Relaxed point defects in B2AsP (P-4m2)

Each is one defect in a periodic cell, named by the atoms that it adds and removes. Nearby atoms may have rearranged, and its site needn't be the most stable one. Unless it was free, the lattice is the bulk crystal's, which may come from another functional.

One interstitial H atom (As17B34HP17, charge +1), loosely relaxed in r2SCAN+rVV10:
69
Lattice="-3.2881 0 -9.3085 -9.8643 -3.2881 0 -6.5762 6.5762 4.6543" pbc="T T T"
B -13.476 -1.644 -8.298
B -9.774 -1.645 -8.064
H -12.267 -1.528 -7.816
P -8.152 -1.647 -6.965
P -11.506 1.637 -6.983
P -8.238 1.644 -6.979
P -5.004 1.643 -6.978
P -11.227 -1.646 -6.789
B -14.8 0.004 -5.881
B -8.205 0.004 -5.868
B -4.933 -0.005 -5.881
B -11.514 3.284 -5.877
B -8.219 3.287 -5.87
B -11.479 0.022 -5.833
As -13.156 -0.007 -4.658
As -3.292 0.005 -4.658
As -13.157 3.288 -4.662
As -9.864 3.288 -4.654
As -9.826 0.014 -4.615
As -6.566 0.003 -4.645
As -16.44 3.285 -4.641
As -6.575 3.286 -4.648
B -9.86 -1.643 -3.413
B -6.579 -1.643 -3.425
B -16.434 1.643 -3.424
B -13.16 1.65 -3.443
B -6.574 1.646 -3.42
B -3.296 1.644 -3.432
B -9.86 1.659 -3.409
B -13.123 4.931 -3.434
B -9.862 4.935 -3.423
P -11.52 -1.645 -2.339
P -8.217 -1.643 -2.317
P -14.792 1.643 -2.329
P -8.213 1.649 -2.315
P -4.934 1.645 -2.323
P -11.525 1.656 -2.346
P -11.495 4.928 -2.326
P -8.21 4.931 -2.332
B -11.553 0.019 -1.258
B -1.681 -0.016 -1.255
B -8.227 -0.007 -1.21
B -4.946 -0.004 -1.221
B -18.065 3.261 -1.19
B -14.779 3.282 -1.215
B -11.51 3.286 -1.221
B -8.22 3.294 -1.214
B -4.941 3.291 -1.222
As -9.918 0.045 -0.057
As -13.171 0.006 -0.004
As -6.581 0 0.015
As -3.303 -0.006 -0.006
As -16.406 3.278 0.028
As -13.143 3.286 0.007
As -9.866 3.285 -0.002
As -6.577 3.289 0.002
B -13.156 1.645 1.23
B -9.876 1.642 1.235
B -6.585 1.646 1.23
B -3.336 1.645 1.214
B -9.877 4.929 1.216
B -6.574 4.922 1.242
P -14.79 1.643 2.338
P -11.515 1.646 2.33
P -11.515 4.932 2.325
P -8.236 4.921 2.311
B -14.798 3.298 3.442
B -11.516 3.293 3.433
As -6.616 6.537 4.607

One interstitial H atom (As17B34HP17, charge -1), loosely relaxed in r2SCAN+rVV10:
69
Lattice="-3.2881 0 -9.3085 -9.8643 -3.2881 0 -6.5762 6.5762 4.6543" pbc="T T T"
B -9.848 -1.666 -8.088
B -13.151 -1.271 -7.815
H -13.144 -0.237 -7.104
P -8.205 -1.66 -6.994
P -8.228 1.627 -6.993
P -4.99 1.639 -6.953
P -11.446 -1.655 -6.95
B -14.842 0 -5.851
B -11.479 -0.005 -5.854
B -8.217 -0.015 -5.882
B -4.945 -0.016 -5.893
B -11.513 3.275 -5.893
B -8.229 3.272 -5.883
As -13.158 -0.009 -4.657
As -6.574 -0.018 -4.663
As -3.291 -0.002 -4.673
As -16.448 3.274 -4.672
As -13.158 3.277 -4.674
As -9.871 3.274 -4.666
As -9.844 -0.006 -4.64
As -6.603 3.296 -4.64
B -9.861 4.932 -3.462
B -9.859 -1.66 -3.433
B -6.579 -1.661 -3.442
B -16.452 1.646 -3.424
B -13.157 1.639 -3.44
B -9.852 1.633 -3.43
B -6.576 1.635 -3.437
B -3.287 1.637 -3.437
B -13.143 4.922 -3.445
P -11.5 4.922 -2.354
P -11.506 -1.669 -2.344
P -8.216 -1.672 -2.335
P -14.796 1.635 -2.337
P -11.508 1.629 -2.349
P -8.212 1.631 -2.334
P -4.93 1.63 -2.339
P -8.225 4.929 -2.336
B -11.512 -0.019 -1.261
B -8.216 -0.02 -1.246
B -4.935 -0.014 -1.233
B -1.633 -0.031 -1.244
B -18.073 3.272 -1.223
B -14.795 3.276 -1.228
B -11.506 3.276 -1.245
B -8.217 3.284 -1.234
B -4.933 3.276 -1.232
As -9.869 0.029 -0.061
As -9.862 -3.273 -0.02
As -13.146 -0.022 -0.019
As -6.577 -0.02 -0.009
As -3.279 -0.016 -0.021
As -16.435 3.268 -0.003
As -13.145 3.268 -0.016
As -9.866 3.297 -0.021
As -6.576 3.275 -0.01
B -13.154 1.621 1.207
B -6.582 1.632 1.219
B -3.302 1.622 1.216
B -9.868 1.658 1.197
B -9.869 4.932 1.202
B -6.575 4.914 1.22
P -14.788 1.622 2.309
P -11.515 1.629 2.312
P -8.222 1.628 2.313
P -11.509 4.921 2.308
P -8.229 4.917 2.307
B -14.803 3.25 3.411
B -11.519 3.275 3.416

One interstitial H atom (As36B72HP36, atomic moments summing to 0.5 μB), relaxed in r2SCAN+rVV10:
145
Lattice="0 9.8643 -9.3085 9.8643 0 -9.3085 -9.8643 0 -9.3085" pbc="T T T"
B 1.697 9.834 -24.442
As -0.001 6.581 -23.275
As 3.329 9.836 -23.226
B -0.003 4.936 -22.051
B 0.002 8.227 -22.056
B -3.29 8.225 -22.049
B 3.304 8.197 -22.019
P -1.662 4.949 -20.966
P 1.64 4.929 -20.94
P -4.932 8.226 -20.939
P -1.642 8.226 -20.948
P 1.644 8.217 -20.941
P 4.939 8.205 -20.933
B -1.68 3.314 -19.881
B 8.184 9.838 -19.883
B 1.634 3.278 -19.833
B -4.925 6.586 -19.831
B -1.645 6.58 -19.845
B 1.643 6.573 -19.838
B 4.939 6.568 -19.833
B 1.641 9.863 -19.843
B 4.924 9.857 -19.841
As -0.056 3.311 -18.666
As 3.287 3.286 -18.608
As -6.574 6.58 -18.614
As -3.285 6.582 -18.612
As -0.001 6.57 -18.615
As 3.29 6.573 -18.616
As 0 9.863 -18.616
As 3.279 9.862 -18.617
As 6.56 9.858 -18.623
B -0.337 1.64 -17.606
B -3.294 4.932 -17.397
B -0.006 4.918 -17.393
B 3.291 4.931 -17.391
B -6.573 8.223 -17.391
B -3.284 8.223 -17.392
B -0.002 8.217 -17.394
B 3.284 8.218 -17.395
B 6.57 8.217 -17.397
H 0.686 1.639 -16.902
P -1.749 1.642 -16.317
P -4.937 4.931 -16.291
P -1.65 4.929 -16.293
P 1.649 4.924 -16.29
P 4.938 4.937 -16.289
P -8.216 8.229 -16.289
P -4.928 8.22 -16.287
P -1.643 8.221 -16.288
P 1.642 8.218 -16.29
P 4.926 8.22 -16.293
P 8.215 8.223 -16.295
P 2.043 1.648 -16.026
B -1.651 0.004 -15.203
B -4.94 3.286 -15.189
B -1.65 3.281 -15.203
B 4.952 3.298 -15.182
B -8.219 6.581 -15.188
B -4.936 6.572 -15.19
B -1.646 6.573 -15.191
B 1.644 6.573 -15.188
B 4.93 6.582 -15.188
B 8.218 6.58 -15.189
B -4.913 9.86 -15.183
B 1.643 9.863 -15.187
B 4.924 9.863 -15.189
B 1.699 3.323 -15.131
As -3.291 0.004 -13.965
As 0.004 0.011 -13.977
As -6.58 3.286 -13.959
As -3.29 3.284 -13.966
As 0.004 3.279 -13.977
As 6.587 3.295 -13.961
As -6.576 6.573 -13.958
As -3.294 6.567 -13.971
As -0.002 6.571 -13.967
As 3.288 6.581 -13.958
As 6.571 6.585 -13.968
As -3.279 9.859 -13.961
As 3.332 3.318 -13.915
B -3.297 8.204 -12.752
B -6.579 1.643 -12.736
B -3.29 1.643 -12.739
B 0.002 1.644 -12.744
B 3.295 1.644 -12.726
B 6.571 1.645 -12.746
B -6.579 4.927 -12.736
B -3.29 4.927 -12.743
B 0.002 4.926 -12.747
B 6.568 4.948 -12.75
B 3.305 4.957 -12.709
B -0.002 8.216 -12.743
B 3.286 8.224 -12.735
P -1.662 8.203 -11.659
P -8.226 1.645 -11.634
P -4.934 1.646 -11.632
P -1.643 1.645 -11.639
P 1.643 1.644 -11.634
P 4.934 1.644 -11.629
P 8.21 1.644 -11.648
P -4.932 4.93 -11.633
P -1.643 4.928 -11.641
P 1.644 4.936 -11.633
P 4.939 4.949 -11.622
P 1.64 8.224 -11.631
B -8.23 0.011 -10.525
B -4.933 0.004 -10.527
B -1.642 0.002 -10.535
B -4.933 3.288 -10.528
B -1.643 3.288 -10.535
B 1.641 3.29 -10.534
B 4.924 3.295 -10.533
B -1.644 6.573 -10.538
B 1.644 6.58 -10.53
As -0.056 9.837 -9.361
As -6.578 0.006 -9.298
As -3.282 0.004 -9.304
As -3.282 3.29 -9.305
As 0 3.29 -9.308
As 3.28 3.29 -9.308
As 6.559 3.291 -9.314
As -3.285 6.571 -9.306
As 0 6.58 -9.307
B -6.471 1.646 -8.075
B -3.241 1.647 -8.081
B 0.007 1.644 -8.084
B 3.264 1.643 -8.087
B 6.497 1.642 -8.092
B -3.283 4.933 -8.083
B 0.002 4.935 -8.085
B 3.287 4.933 -8.087
B -0.005 8.231 -8.085
P -4.86 1.647 -6.976
P -1.62 1.646 -6.978
P 1.638 1.645 -6.982
P 4.888 1.642 -6.984
P -1.64 4.935 -6.981
P 1.645 4.936 -6.981
B -1.635 -0.001 -5.878
B -1.634 3.293 -5.878
B 1.644 3.29 -5.879
As 0.002 -0.001 -4.652
As 3.285 0.001 -4.651
As 0.003 3.291 -4.653
B -0.004 1.645 -3.433
